Relaxed surfaces of BaMg5Bi4 (P-3m1)

Miller indices refer to the conventional cell with roughly a = 4.8 Å, c = 15.8 Å. A slab's termination, or an adsorbate's site, needn't be the most stable one. Unless it was free, the lattice is the bulk crystal's, which may come from another functional.

A (0001) slab (2 Ba, 8 Bi and 10 Mg atoms), relaxed in r2SCAN+rVV10:
20
Lattice="4.7562 0 0 0 8.2381 0 0 0 31.4425" pbc="T T F"
Mg 0 8.176 9.045
Bi 2.378 1.457 9.472
Bi 0 5.453 9.462
Mg 0 2.873 10.574
Mg 2.378 6.703 10.583
Mg 2.378 1.319 12.495
Mg 0 5.554 12.5
Bi 0 2.75 13.453
Bi 2.378 6.865 13.561
Ba 0 0.014 15.738
Ba 2.378 4.105 15.705
Bi 0 5.492 17.881
Bi 2.378 1.369 17.99
Mg 0 2.8 18.947
Mg 2.378 6.803 18.942
Mg 2.378 1.246 20.869
Mg 0 5.654 20.859
Bi 0 2.662 21.97
Bi 2.378 6.904 21.98
Mg 2.378 4.181 22.397

A (0001) slab (1 Ba, 4 Bi and 5 Mg atoms), relaxed in r2SCAN+rVV10 with the first 4 atoms held:
10
Lattice="4.7562 0 0 -2.3781 4.119 0 0 0 29.484" pbc="T T F"
Bi 2.378 1.373 12.182
Mg 0 2.746 13.218
Mg 2.378 1.373 15.177
Bi 0 2.746 16.161
Mg 2.378 1.373 8.184
Bi 0 2.746 8.798
Mg 0 0 10.574
Ba 0 0 18.381
Bi 2.378 1.373 20.712
Mg 0 2.746 21.346

A (10-12) slab (3 Ba, 12 Bi and 15 Mg atoms), relaxed in r2SCAN+rVV10:
30
Lattice="4.7562 0 0 0 17.6792 0 0 0 25.4702" pbc="T T F"
Mg 0 0.332 8.448
Mg 2.378 8.526 8.419
Bi 2.378 16.481 8.619
Bi 0 6.976 8.758
Ba 0 13.834 8.927
Bi 2.378 11.244 9.172
Bi 0 3.001 9.524
Mg 2.378 5.001 9.563
Mg 2.378 1.462 10.218
Mg 0 9.816 10.167
Mg 2.378 16.004 11.562
Mg 0 6.784 11.686
Bi 0 14.49 12.358
Bi 2.378 5.244 12.453
Mg 0 3.081 12.735
Ba 2.378 11.921 12.735
Bi 2.378 0.919 13.017
Bi 0 9.352 13.112
Mg 0 17.059 13.784
Mg 2.378 7.838 13.908
Mg 2.378 4.701 15.252
Mg 0 14.026 15.303
Mg 2.378 1.162 15.908
Bi 0 3.162 15.947
Bi 2.378 12.598 16.298
Ba 0 10.009 16.543
Bi 0 16.866 16.712
Bi 2.378 7.361 16.851
Mg 0 5.831 17.022
Mg 2.378 15.317 17.051
